Relaxed structures: Fd-3m YIr2(110) on Pnma PtSi(101)

3 cells of YIr2(110) on 4 of PtSi(101), with [001] along [010]; the film is strained by +2.5% and −4.0% in the plane and +1.4% along its normal. The learned potential PET-MAD placed the film on the substrate, for up to three pairs of terminations. DFT then relaxed up to 6 Å on each side of the interface, with the rest of the substrate held and the rest of the film rigid, and the same atoms of each slab alone.

The interface (60 Ir, 48 Pt, 48 Si and 30 Y atoms), relaxed in r2SCAN+rVV10:
186
Lattice="7.2123 0 0 0 16.3295 0 0 0 38.4" pbc="T T F"
Si 0.901 5.942 7.23
Si 4.507 5.942 7.23
Si 0.901 14.107 7.23
Si 4.507 14.107 7.23
Pt 2.698 4.354 7.325
Pt 6.305 4.354 7.325
Pt 2.698 12.518 7.325
Pt 6.305 12.518 7.325
Pt 0.9 0.203 7.362
Pt 4.506 0.203 7.362
Pt 0.9 8.368 7.362
Pt 4.506 8.368 7.362
Si 0.899 2.577 7.891
Si 4.505 2.577 7.891
Si 0.899 10.742 7.891
Si 4.505 10.742 7.891
Si 2.705 0.484 8.796
Si 6.311 0.484 8.796
Si 2.705 8.649 8.796
Si 6.311 8.649 8.796
Si 2.713 5.231 9.47
Si 6.319 5.231 9.47
Si 2.713 13.395 9.47
Si 6.319 13.395 9.47
Pt 2.697 2.79 9.725
Pt 6.304 2.79 9.725
Pt 2.697 10.955 9.725
Pt 6.304 10.955 9.725
Pt 0.911 6.804 9.753
Pt 4.517 6.804 9.753
Pt 0.911 14.969 9.753
Pt 4.517 14.969 9.753
Pt 2.71 0.395 11.247
Pt 6.316 0.395 11.247
Pt 2.71 8.56 11.247
Pt 6.316 8.56 11.247
Pt 0.896 4.449 11.308
Pt 4.502 4.449 11.308
Pt 0.896 12.614 11.308
Pt 4.502 12.614 11.308
Si 0.904 2.035 11.425
Si 4.51 2.035 11.425
Si 0.904 10.2 11.425
Si 4.51 10.2 11.425
Si 0.901 6.823 12.127
Si 4.508 6.823 12.127
Si 0.901 14.988 12.127
Si 4.508 14.988 12.127
Si 2.705 4.743 12.899
Si 6.311 4.743 12.899
Si 2.705 12.908 12.899
Si 6.311 12.908 12.899
Si 2.697 1.411 13.602
Si 6.303 1.421 13.643
Si 2.751 9.61 13.56
Si 6.318 9.57 13.618
Pt 0.929 3.087 13.734
Pt 2.739 7.144 13.686
Pt 6.294 7.157 13.71
Pt 4.534 11.271 13.748
Pt 2.669 15.281 13.697
Pt 6.27 15.325 13.679
Pt 4.522 3.082 13.76
Pt 0.893 11.172 13.791
Pt 0.891 0.751 15.153
Pt 4.509 8.897 15.162
Pt 4.352 0.724 15.254
Pt 6.377 4.825 15.258
Pt 2.773 4.863 15.322
Si 1.084 6.502 15.306
Pt 2.735 13.001 15.329
Pt 6.413 13.008 15.258
Si 4.468 14.611 15.402
Si 4.567 6.444 15.545
Si 1.015 14.661 15.619
Pt 1.659 9.025 15.671
Si 0.805 2.955 16.212
Si 4.504 3.078 16.216
Si 4.516 11.096 16.198
Si 0.811 11.211 16.252
Pt 6.729 7.547 16.575
Pt 6.207 15.529 16.708
Si 3.165 1.068 17.363
Pt 4.335 7.478 17.647
Pt 2.607 3.406 17.687
Pt 6.269 3.408 17.723
Pt 2.699 11.516 17.662
Pt 6.224 11.534 17.728
Pt 1.458 15.893 17.694
Si 2.533 5.899 17.937
Si 2.44 8.831 17.905
Si 2.663 13.894 17.859
Si 6.108 0.975 18.265
Si 6.349 5.788 18.281
Si 6.31 9.169 18.291
Si 5.958 13.868 18.376
Ir 4.165 15.606 18.731
Ir 0.853 7.389 19.014
Ir 0.915 1.905 19.223
Ir 4.228 9.965 19.223
Ir 4.312 4.931 19.253
Ir 0.896 13.031 19.252
Y 3.628 2.031 20.271
Y 1.568 4.682 20.442
Y 1.533 10.236 20.367
Y 3.604 12.833 20.446
Ir 6.197 3.349 20.457
Y 3.513 7.44 20.537
Ir 6.154 11.524 20.466
Ir 6.154 0.608 20.578
Ir 6.238 8.788 20.619
Ir 6.13 14.263 20.643
Y 1.663 15.595 20.552
Ir 6.247 6.068 20.67
Ir 0.778 1.948 21.871
Ir 4.394 4.701 21.901
Ir 0.861 7.463 21.882
Ir 4.374 10.123 21.894
Ir 0.732 12.915 21.915
Ir 4.373 15.63 21.927
Ir 2.571 0.646 23.214
Y 5.261 2.01 23.166
Ir 2.564 3.356 23.189
Y 7.095 4.694 23.206
Ir 2.574 6.052 23.234
Y 5.315 7.436 23.24
Ir 2.572 8.825 23.236
Y 7.09 10.179 23.182
Ir 2.571 11.52 23.184
Y 5.269 12.868 23.219
Ir 2.579 14.228 23.216
Y 7.077 15.615 23.257
Ir 0.773 1.997 24.562
Ir 4.38 4.717 24.561
Ir 0.773 7.44 24.562
Ir 4.38 10.161 24.561
Ir 0.773 12.883 24.562
Ir 4.38 15.604 24.561
Ir 6.182 0.635 25.909
Y 3.478 1.997 25.909
Ir 6.183 3.358 25.909
Y 1.676 4.719 25.909
Ir 6.182 6.078 25.909
Y 3.478 7.44 25.909
Ir 6.183 8.802 25.909
Y 1.676 10.162 25.909
Ir 6.182 11.521 25.909
Y 3.478 12.884 25.909
Ir 6.183 14.245 25.909
Y 1.676 15.605 25.909
Ir 0.776 1.994 27.276
Ir 4.379 4.717 27.277
Ir 0.776 7.437 27.276
Ir 4.379 10.16 27.277
Ir 0.776 12.88 27.276
Ir 4.379 15.603 27.277
Y 5.302 1.995 28.531
Y 7.065 4.717 28.532
Y 5.302 7.438 28.531
Y 7.065 10.16 28.532
Y 5.302 12.881 28.531
Y 7.065 15.603 28.532
Ir 2.576 0.633 28.588
Ir 2.581 3.354 28.589
Ir 2.576 6.076 28.588
Ir 2.581 8.797 28.589
Ir 2.576 11.52 28.588
Ir 2.581 14.241 28.589
Ir 0.842 1.997 30.021
Ir 4.314 4.714 30.024
Ir 0.842 7.44 30.021
Ir 4.314 10.157 30.024
Ir 0.842 12.883 30.021
Ir 4.314 15.6 30.024
Ir 6.183 0.632 31.058
Ir 6.186 3.354 31.062
Ir 6.183 6.075 31.058
Ir 6.186 8.797 31.062
Ir 6.183 11.519 31.058
Ir 6.186 14.24 31.062
Y 3.616 1.997 31.185
Y 1.541 4.72 31.183
Y 3.616 7.44 31.185
Y 1.541 10.163 31.183
Y 3.616 12.883 31.185
Y 1.541 15.606 31.183

The strained slab of Fd-3m YIr2(110) alone (60 Ir and 30 Y atoms), relaxed in r2SCAN+rVV10:
90
Lattice="7.2123 0 0 0 16.3295 0 0 0 25.6" pbc="T T F"
Ir 1.016 2.084 6.883
Ir 4.389 4.81 6.883
Ir 1.016 7.527 6.883
Ir 4.389 10.253 6.883
Ir 1.016 12.97 6.883
Ir 4.389 15.696 6.883
Y 3.687 2.086 7.852
Y 1.716 4.807 7.852
Y 3.687 7.529 7.852
Y 1.716 10.251 7.852
Y 3.687 12.972 7.852
Y 1.716 15.694 7.852
Ir 6.308 0.725 8.084
Ir 6.308 3.447 8.082
Ir 6.308 6.168 8.084
Ir 6.308 8.89 8.082
Ir 6.308 11.612 8.084
Ir 6.308 14.333 8.082
Ir 0.924 2.087 9.434
Ir 4.479 4.807 9.433
Ir 0.924 7.53 9.434
Ir 4.479 10.251 9.433
Ir 0.924 12.973 9.434
Ir 4.479 15.694 9.433
Ir 2.703 0.728 10.745
Y 5.403 2.087 10.691
Ir 2.702 3.448 10.744
Y 0.001 4.809 10.69
Ir 2.703 6.171 10.745
Y 5.403 7.531 10.691
Ir 2.702 8.891 10.744
Y 0.001 10.252 10.69
Ir 2.703 11.614 10.745
Y 5.403 12.974 10.691
Ir 2.702 14.334 10.744
Y 0.001 15.695 10.69
Ir 0.898 2.088 12.099
Ir 4.505 4.809 12.098
Ir 0.898 7.532 12.099
Ir 4.505 10.252 12.098
Ir 0.898 12.975 12.099
Ir 4.505 15.696 12.098
Ir 6.306 0.727 13.447
Y 3.602 2.089 13.447
Ir 6.308 3.45 13.447
Y 1.801 4.811 13.447
Ir 6.306 6.17 13.447
Y 3.602 7.532 13.447
Ir 6.308 8.893 13.447
Y 1.801 10.254 13.447
Ir 6.306 11.613 13.447
Y 3.602 12.975 13.447
Ir 6.308 14.336 13.447
Y 1.801 15.697 13.447
Ir 0.9 2.086 14.814
Ir 4.504 4.809 14.815
Ir 0.9 7.529 14.814
Ir 4.504 10.252 14.815
Ir 0.9 12.972 14.814
Ir 4.504 15.695 14.815
Ir 2.701 0.725 16.125
Y 5.426 2.087 16.069
Ir 2.705 3.446 16.126
Y 7.189 4.809 16.07
Ir 2.701 6.168 16.125
Y 5.426 7.53 16.069
Ir 2.705 8.889 16.126
Y 7.189 10.252 16.07
Ir 2.701 11.611 16.125
Y 5.426 12.973 16.069
Ir 2.705 14.332 16.126
Y 7.189 15.695 16.07
Ir 0.967 2.088 17.558
Ir 4.439 4.806 17.562
Ir 0.967 7.532 17.558
Ir 4.439 10.249 17.562
Ir 0.967 12.975 17.558
Ir 4.439 15.692 17.562
Ir 6.308 0.724 18.595
Ir 6.311 3.446 18.599
Ir 6.308 6.167 18.595
Ir 6.311 8.889 18.599
Ir 6.308 11.611 18.595
Ir 6.311 14.332 18.599
Y 3.74 2.089 18.723
Y 1.665 4.812 18.721
Y 3.74 7.532 18.723
Y 1.665 10.255 18.721
Y 3.74 12.975 18.723
Y 1.665 15.698 18.721

The interface (60 Ir, 48 Pt, 48 Si and 30 Y atoms), relaxed in r2SCAN+rVV10:
186
Lattice="7.2123 0 0 0 16.3295 0 0 0 38.4" pbc="T T F"
Si 0.901 5.942 6.8
Si 4.507 5.942 6.8
Si 0.901 14.107 6.8
Si 4.507 14.107 6.8
Pt 0.9 0.203 6.931
Pt 4.506 0.203 6.931
Pt 2.698 4.354 6.895
Pt 6.305 4.354 6.895
Pt 0.9 8.368 6.931
Pt 4.506 8.368 6.931
Pt 2.698 12.518 6.895
Pt 6.305 12.518 6.895
Si 0.899 2.577 7.461
Si 4.505 2.577 7.461
Si 0.899 10.742 7.461
Si 4.505 10.742 7.461
Si 2.705 0.484 8.366
Si 6.311 0.484 8.366
Si 2.705 8.649 8.366
Si 6.311 8.649 8.366
Si 2.713 5.231 9.04
Si 6.319 5.231 9.04
Si 2.713 13.395 9.04
Si 6.319 13.395 9.04
Pt 2.697 2.79 9.294
Pt 6.304 2.79 9.294
Pt 0.911 6.804 9.323
Pt 4.517 6.804 9.323
Pt 2.697 10.955 9.294
Pt 6.304 10.955 9.294
Pt 0.911 14.969 9.323
Pt 4.517 14.969 9.323
Pt 2.71 0.395 10.817
Pt 6.316 0.395 10.817
Pt 2.71 8.56 10.817
Pt 6.316 8.56 10.817
Pt 0.896 4.449 10.878
Pt 4.502 4.449 10.878
Pt 0.896 12.614 10.878
Pt 4.502 12.614 10.878
Si 0.904 2.035 10.995
Si 4.51 2.035 10.995
Si 0.904 10.2 10.995
Si 4.51 10.2 10.995
Si 0.901 6.823 11.697
Si 4.508 6.823 11.697
Si 0.901 14.988 11.697
Si 4.508 14.988 11.697
Si 2.705 4.743 12.469
Si 6.311 4.743 12.469
Si 2.705 12.908 12.469
Si 6.311 12.908 12.469
Si 2.646 9.542 13.14
Si 2.734 1.403 13.17
Si 6.332 1.404 13.222
Pt 2.693 7.084 13.239
Pt 4.556 3.049 13.3
Pt 0.914 3.064 13.334
Pt 6.297 7.146 13.272
Si 6.294 9.526 13.311
Pt 4.445 11.218 13.291
Pt 2.733 15.314 13.271
Pt 6.333 15.363 13.268
Pt 0.831 11.209 13.367
Pt 1.044 0.737 14.839
Pt 2.785 4.794 14.803
Pt 4.356 8.823 14.765
Pt 2.62 13.026 14.843
Pt 6.188 13.08 14.786
Pt 6.414 4.898 14.872
Pt 1.097 8.826 14.919
Pt 4.5 0.672 14.956
Si 0.802 14.627 15.031
Si 4.522 6.458 15.222
Si 4.418 14.625 15.261
Si 1.115 6.501 15.426
Si 4.565 3.07 15.635
Si 4.432 11.069 15.677
Si 0.925 3.034 15.82
Si 0.824 11.174 15.794
Si 2.585 0.94 16.819
Si 2.744 8.985 16.904
Si 6.55 5.912 17.13
Pt 6.136 11.684 17.085
Si 2.482 13.922 17.137
Si 5.952 1 17.187
Pt 2.865 3.313 17.195
Pt 6.212 3.486 17.22
Pt 2.716 11.44 17.183
Pt 0.49 15.641 17.159
Pt 2.76 5.981 17.339
Pt 4.92 7.732 17.312
Si 6.016 14.008 17.508
Ir 0.729 7.784 17.645
Pt 4.133 15.55 17.644
Si 6.375 9.504 17.661
Ir 0.89 1.819 18.389
Ir 0.864 13.053 18.557
Si 4.333 4.663 18.66
Ir 6.118 6.036 19.421
Ir 6.08 0.475 19.526
Y 1.41 4.622 19.581
Y 1.492 10.179 19.589
Y 3.53 1.881 19.699
Y 3.62 12.725 19.719
Y 3.31 7.395 19.767
Ir 6 8.67 19.805
Ir 6.176 11.376 19.766
Y 1.673 15.501 19.809
Ir 6.134 3.187 19.865
Ir 6.027 14.157 19.886
Ir 0.667 1.77 21.074
Ir 4.251 4.664 21.054
Ir 0.564 7.386 21.078
Ir 4.368 10.058 21.163
Ir 0.645 12.809 21.172
Ir 4.374 15.589 21.181
Ir 2.462 3.27 22.33
Y 6.964 4.625 22.376
Ir 2.416 5.981 22.389
Ir 2.429 8.737 22.361
Ir 2.489 11.444 22.369
Ir 2.503 14.169 22.399
Ir 2.489 0.565 22.464
Y 5.179 1.919 22.453
Y 5.131 7.325 22.458
Y 7.011 10.09 22.454
Y 5.19 12.794 22.49
Y 6.998 15.533 22.462
Ir 0.622 1.944 23.719
Ir 0.627 7.36 23.718
Ir 4.222 4.643 23.793
Ir 4.251 10.039 23.789
Ir 0.678 12.823 23.771
Ir 4.279 15.527 23.796
Ir 6.071 0.553 25.122
Y 3.366 1.916 25.123
Ir 6.072 3.277 25.122
Y 1.565 4.637 25.123
Ir 6.071 5.997 25.122
Y 3.366 7.359 25.123
Ir 6.072 8.72 25.122
Y 1.565 10.08 25.123
Ir 6.071 11.44 25.122
Y 3.366 12.802 25.123
Ir 6.072 14.163 25.122
Y 1.565 15.524 25.123
Ir 0.669 1.912 26.44
Ir 0.669 7.356 26.44
Ir 0.669 12.799 26.44
Ir 4.266 4.635 26.489
Ir 4.266 10.079 26.489
Ir 4.266 15.522 26.489
Ir 2.458 0.538 27.829
Y 5.151 1.913 27.79
Ir 2.461 3.288 27.832
Y 6.974 4.635 27.806
Ir 2.458 5.982 27.829
Y 5.151 7.356 27.79
Ir 2.461 8.731 27.832
Y 6.974 10.078 27.806
Ir 2.458 11.425 27.829
Y 5.151 12.8 27.79
Ir 2.461 14.174 27.832
Y 6.974 15.521 27.806
Ir 0.66 1.914 29.077
Ir 0.66 7.357 29.077
Ir 0.66 12.8 29.077
Ir 4.199 4.631 29.28
Ir 4.199 10.075 29.28
Ir 4.199 15.518 29.28
Ir 6.081 0.54 30.34
Ir 6.076 3.279 30.343
Ir 6.081 5.983 30.34
Ir 6.076 8.723 30.343
Ir 6.081 11.426 30.34
Ir 6.076 14.166 30.343
Y 3.45 1.908 30.546
Y 3.45 7.351 30.546
Y 3.45 12.795 30.546
Y 1.429 4.63 30.666
Y 1.429 10.073 30.666
Y 1.429 15.516 30.666
Ir 0.802 1.91 31.631
Ir 0.802 7.353 31.631
Ir 0.802 12.796 31.631

The strained slab of Fd-3m YIr2(110) alone (60 Ir and 30 Y atoms), relaxed in r2SCAN+rVV10:
90
Lattice="7.2123 0 0 0 16.3295 0 0 0 26.88" pbc="T T F"
Ir 0.837 1.923 6.934
Ir 0.837 7.366 6.934
Ir 0.837 12.809 6.934
Y 1.408 4.645 7.904
Y 1.408 10.088 7.904
Y 1.408 15.531 7.904
Y 3.422 1.923 8.085
Y 3.422 7.366 8.085
Y 3.422 12.809 8.084
Ir 6.077 0.562 8.198
Ir 6.077 3.285 8.197
Ir 6.077 6.005 8.198
Ir 6.077 8.728 8.197
Ir 6.077 11.448 8.198
Ir 6.077 14.171 8.197
Ir 4.226 4.645 9.339
Ir 4.226 10.088 9.339
Ir 4.226 15.531 9.34
Ir 0.636 1.923 9.494
Ir 0.636 7.367 9.494
Ir 0.636 12.81 9.494
Ir 2.438 0.542 10.75
Ir 2.437 3.307 10.75
Y 6.965 4.646 10.746
Ir 2.438 5.985 10.75
Ir 2.437 8.75 10.75
Y 6.965 10.089 10.746
Ir 2.438 11.428 10.75
Ir 2.437 14.193 10.75
Y 6.965 15.533 10.746
Y 5.153 1.924 10.767
Y 5.153 7.368 10.767
Y 5.153 12.811 10.767
Ir 0.637 1.924 12.098
Ir 4.279 4.645 12.065
Ir 0.637 7.367 12.098
Ir 4.279 10.089 12.065
Ir 0.637 12.81 12.098
Ir 4.279 15.532 12.065
Ir 6.061 0.562 13.445
Y 3.357 1.925 13.446
Ir 6.062 3.286 13.446
Y 1.555 4.646 13.446
Ir 6.061 6.006 13.445
Y 3.357 7.368 13.446
Ir 6.062 8.729 13.446
Y 1.555 10.089 13.446
Ir 6.061 11.449 13.445
Y 3.357 12.811 13.446
Ir 6.062 14.172 13.446
Y 1.555 15.533 13.446
Ir 0.659 1.921 14.763
Ir 4.257 4.644 14.812
Ir 0.659 7.365 14.763
Ir 4.257 10.088 14.812
Ir 0.659 12.808 14.763
Ir 4.257 15.531 14.812
Y 5.141 1.922 16.113
Y 6.965 4.644 16.129
Y 5.141 7.365 16.113
Y 6.965 10.087 16.129
Y 5.141 12.809 16.113
Y 6.965 15.53 16.129
Ir 2.448 0.548 16.152
Ir 2.451 3.297 16.156
Ir 2.448 5.991 16.152
Ir 2.451 8.74 16.156
Ir 2.448 11.434 16.152
Ir 2.451 14.184 16.156
Ir 0.65 1.923 17.4
Ir 0.65 7.366 17.4
Ir 0.65 12.809 17.4
Ir 4.189 4.641 17.603
Ir 4.189 10.084 17.603
Ir 4.189 15.527 17.603
Ir 6.072 0.549 18.664
Ir 6.067 3.288 18.666
Ir 6.072 5.992 18.664
Ir 6.067 8.732 18.666
Ir 6.072 11.435 18.664
Ir 6.067 14.175 18.666
Y 3.44 1.917 18.869
Y 3.44 7.361 18.869
Y 3.44 12.804 18.869
Y 1.419 4.639 18.989
Y 1.419 10.082 18.989
Y 1.419 15.525 18.989
Ir 0.793 1.919 19.954
Ir 0.793 7.362 19.954
Ir 0.793 12.805 19.954

The interface (60 Ir, 48 Pt, 48 Si and 30 Y atoms), relaxed in r2SCAN+rVV10:
186
Lattice="7.2123 0 0 0 16.3295 0 0 0 38.4" pbc="T T F"
Si 0.901 5.942 6.807
Si 4.507 5.942 6.807
Si 0.901 14.107 6.807
Si 4.507 14.107 6.807
Pt 0.9 0.203 6.939
Pt 4.506 0.203 6.939
Pt 2.698 4.354 6.902
Pt 6.305 4.354 6.902
Pt 0.9 8.368 6.939
Pt 4.506 8.368 6.939
Pt 2.698 12.518 6.902
Pt 6.305 12.518 6.902
Si 0.899 2.577 7.468
Si 4.505 2.577 7.468
Si 0.899 10.742 7.468
Si 4.505 10.742 7.468
Si 2.705 0.484 8.373
Si 6.311 0.484 8.373
Si 2.705 8.649 8.373
Si 6.311 8.649 8.373
Si 2.713 5.231 9.047
Si 6.319 5.231 9.047
Si 2.713 13.395 9.047
Si 6.319 13.395 9.047
Pt 2.697 2.79 9.302
Pt 6.304 2.79 9.302
Pt 0.911 6.804 9.33
Pt 4.517 6.804 9.33
Pt 2.697 10.955 9.302
Pt 6.304 10.955 9.302
Pt 0.911 14.969 9.33
Pt 4.517 14.969 9.33
Pt 2.71 0.395 10.824
Pt 6.316 0.395 10.824
Pt 2.71 8.56 10.824
Pt 6.316 8.56 10.824
Pt 0.896 4.449 10.885
Pt 4.502 4.449 10.885
Pt 0.896 12.614 10.885
Pt 4.502 12.614 10.885
Si 0.904 2.035 11.002
Si 4.51 2.035 11.002
Si 0.904 10.2 11.002
Si 4.51 10.2 11.002
Si 0.901 6.823 11.704
Si 4.508 6.823 11.704
Si 0.901 14.988 11.704
Si 4.508 14.988 11.704
Si 2.705 4.743 12.476
Si 6.311 4.743 12.476
Si 2.705 12.908 12.476
Si 6.311 12.908 12.476
Si 2.679 1.404 13.215
Si 6.305 1.384 13.169
Si 6.323 9.548 13.169
Si 2.738 9.569 13.215
Pt 0.879 3.062 13.346
Pt 4.485 3.053 13.312
Pt 6.314 7.109 13.267
Pt 2.713 7.168 13.299
Pt 0.935 11.217 13.312
Pt 4.541 11.226 13.346
Pt 2.696 15.332 13.299
Pt 6.306 15.275 13.266
Pt 0.825 0.733 14.835
Pt 4.566 0.705 14.797
Pt 6.255 4.794 14.836
Pt 0.847 8.868 14.797
Pt 4.587 8.898 14.835
Pt 6.378 12.96 14.836
Pt 2.695 4.848 14.859
Pt 2.724 13.013 14.86
Si 0.885 6.432 15.095
Si 4.484 6.469 15.141
Si 0.933 14.634 15.142
Si 4.533 14.597 15.094
Si 4.396 3.001 15.741
Si 1.022 11.165 15.741
Si 0.904 3.034 15.829
Si 4.512 11.199 15.829
Si 6.279 1.043 16.577
Si 6.351 9.209 16.576
Si 6.389 5.738 17.094
Si 6.243 13.904 17.095
Pt 6.216 3.348 17.268
Pt 2.705 3.417 17.301
Pt 0.864 7.45 17.268
Pt 4.643 7.515 17.291
Pt 6.414 11.513 17.267
Pt 2.712 11.581 17.301
Pt 4.553 15.615 17.266
Pt 0.778 15.68 17.291
Si 2.699 0.928 17.589
Si 2.77 5.948 17.589
Si 2.721 9.091 17.589
Si 2.649 14.111 17.588
Y 5.407 0.959 19.544
Ir 2.709 7.58 19.514
Y 0.02 9.129 19.543
Ir 2.717 15.744 19.514
Ir 2.779 2.153 19.697
Y 0.267 3.536 19.747
Ir 2.774 4.845 19.71
Y 5.351 6.133 19.744
Ir 2.649 10.317 19.698
Y 5.16 11.703 19.748
Ir 2.654 13.01 19.71
Y 0.078 14.295 19.744
Ir 1.025 0.772 20.997
Ir 4.474 3.496 21.043
Ir 1.027 6.24 21.014
Ir 4.404 8.936 20.997
Ir 0.955 11.661 21.045
Ir 4.402 14.405 21.012
Ir 6.319 7.586 22.217
Ir 6.322 15.75 22.216
Y 3.666 0.75 22.335
Ir 6.353 2.133 22.257
Ir 6.354 4.857 22.29
Y 1.762 8.915 22.334
Ir 6.288 10.297 22.256
Ir 6.286 13.023 22.291
Y 1.847 3.486 22.446
Y 3.63 6.241 22.406
Y 3.582 11.65 22.447
Y 1.799 14.406 22.406
Ir 0.923 0.78 23.634
Ir 4.504 8.944 23.632
Ir 4.52 14.386 23.648
Ir 4.552 3.491 23.667
Ir 0.907 6.221 23.65
Ir 0.875 11.656 23.669
Y 5.42 0.776 25.021
Ir 2.714 2.135 25.021
Y 0.009 3.497 25.021
Ir 2.715 4.859 25.021
Y 5.42 6.219 25.021
Ir 2.714 7.578 25.021
Y 0.009 8.941 25.021
Ir 2.715 10.302 25.021
Y 5.42 11.662 25.021
Ir 2.714 13.021 25.021
Y 0.009 14.384 25.021
Ir 2.715 15.745 25.021
Ir 0.911 0.775 26.367
Ir 4.518 3.496 26.367
Ir 0.911 6.218 26.367
Ir 4.518 8.939 26.367
Ir 0.911 11.662 26.367
Ir 4.518 14.382 26.367
Ir 6.321 2.136 27.745
Ir 6.323 4.856 27.746
Ir 6.321 7.579 27.745
Ir 6.323 10.299 27.746
Ir 6.321 13.022 27.745
Ir 6.323 15.742 27.746
Y 3.618 0.774 27.769
Y 1.81 3.495 27.768
Y 3.618 6.218 27.769
Y 1.81 8.938 27.768
Y 3.618 11.661 27.769
Y 1.81 14.382 27.768
Ir 0.891 0.77 29.049
Ir 4.535 3.498 29.041
Ir 0.891 6.213 29.049
Ir 4.535 8.941 29.041
Ir 0.891 11.657 29.049
Ir 4.535 14.384 29.041
Ir 2.721 2.132 30.385
Ir 2.714 4.853 30.389
Ir 2.721 7.575 30.385
Ir 2.714 10.297 30.389
Ir 2.721 13.018 30.385
Ir 2.714 15.74 30.389
Y 5.33 0.767 30.627
Y 0.099 3.491 30.624
Y 5.33 6.211 30.627
Y 0.099 8.934 30.624
Y 5.33 11.654 30.627
Y 0.099 14.377 30.624
Ir 0.805 0.775 31.592
Ir 4.64 3.486 31.589
Ir 0.805 6.219 31.592
Ir 4.64 8.929 31.589
Ir 0.805 11.662 31.592
Ir 4.64 14.373 31.589

The strained slab of Fd-3m YIr2(110) alone (60 Ir and 30 Y atoms), relaxed in r2SCAN+rVV10:
90
Lattice="7.2123 0 0 0 16.3295 0 0 0 25.6" pbc="T T F"
Y 5.297 0.735 6.907
Ir 2.717 2.095 6.942
Y 0.138 3.456 6.906
Ir 2.717 4.817 6.942
Y 5.297 6.178 6.907
Ir 2.717 7.539 6.942
Y 0.138 8.899 6.906
Ir 2.717 10.26 6.942
Y 5.297 11.621 6.907
Ir 2.717 12.982 6.942
Y 0.138 14.342 6.906
Ir 2.717 15.703 6.942
Ir 0.881 0.735 8.07
Ir 4.554 3.456 8.069
Ir 0.881 6.178 8.07
Ir 4.554 8.9 8.069
Ir 0.881 11.621 8.07
Ir 4.554 14.343 8.069
Y 3.599 0.735 9.53
Ir 6.324 2.095 9.475
Y 1.835 3.456 9.53
Ir 6.324 4.817 9.475
Y 3.6 6.178 9.53
Ir 6.324 7.538 9.475
Y 1.835 8.899 9.53
Ir 6.323 10.26 9.475
Y 3.599 11.621 9.53
Ir 6.324 12.982 9.475
Y 1.835 14.342 9.53
Ir 6.323 15.703 9.475
Ir 0.954 0.735 10.755
Ir 4.479 3.456 10.753
Ir 0.954 6.178 10.755
Ir 4.479 8.899 10.753
Ir 0.954 11.621 10.755
Ir 4.479 14.342 10.753
Y 5.423 0.735 12.159
Ir 2.717 2.095 12.158
Y 0.012 3.457 12.159
Ir 2.718 4.818 12.159
Y 5.423 6.179 12.159
Ir 2.717 7.538 12.158
Y 0.012 8.9 12.159
Ir 2.718 10.261 12.159
Y 5.423 11.622 12.159
Ir 2.717 12.981 12.158
Y 0.012 14.343 12.159
Ir 2.718 15.704 12.159
Ir 0.914 0.735 13.505
Ir 4.521 3.456 13.504
Ir 0.914 6.178 13.505
Ir 4.521 8.899 13.504
Ir 0.914 11.621 13.505
Ir 4.521 14.342 13.504
Y 3.621 0.734 14.907
Ir 6.324 2.095 14.883
Y 1.813 3.455 14.906
Ir 6.327 4.816 14.883
Y 3.621 6.177 14.907
Ir 6.324 7.538 14.883
Y 1.813 8.898 14.906
Ir 6.327 10.259 14.883
Y 3.621 11.62 14.907
Ir 6.324 12.982 14.883
Y 1.813 14.341 14.906
Ir 6.327 15.702 14.883
Ir 0.895 0.73 16.186
Ir 4.538 3.458 16.179
Ir 0.895 6.173 16.186
Ir 4.538 8.901 16.179
Ir 0.895 11.616 16.186
Ir 4.538 14.344 16.179
Ir 2.725 2.092 17.522
Ir 2.718 4.813 17.527
Ir 2.725 7.535 17.522
Ir 2.718 10.256 17.527
Ir 2.725 12.978 17.522
Ir 2.718 15.699 17.527
Y 5.333 0.727 17.764
Y 0.102 3.45 17.761
Y 5.333 6.17 17.764
Y 0.102 8.894 17.761
Y 5.333 11.613 17.764
Y 0.102 14.337 17.761
Ir 0.808 0.735 18.73
Ir 4.643 3.446 18.727
Ir 0.808 6.178 18.73
Ir 4.643 8.889 18.727
Ir 0.808 11.622 18.73
Ir 4.643 14.332 18.727
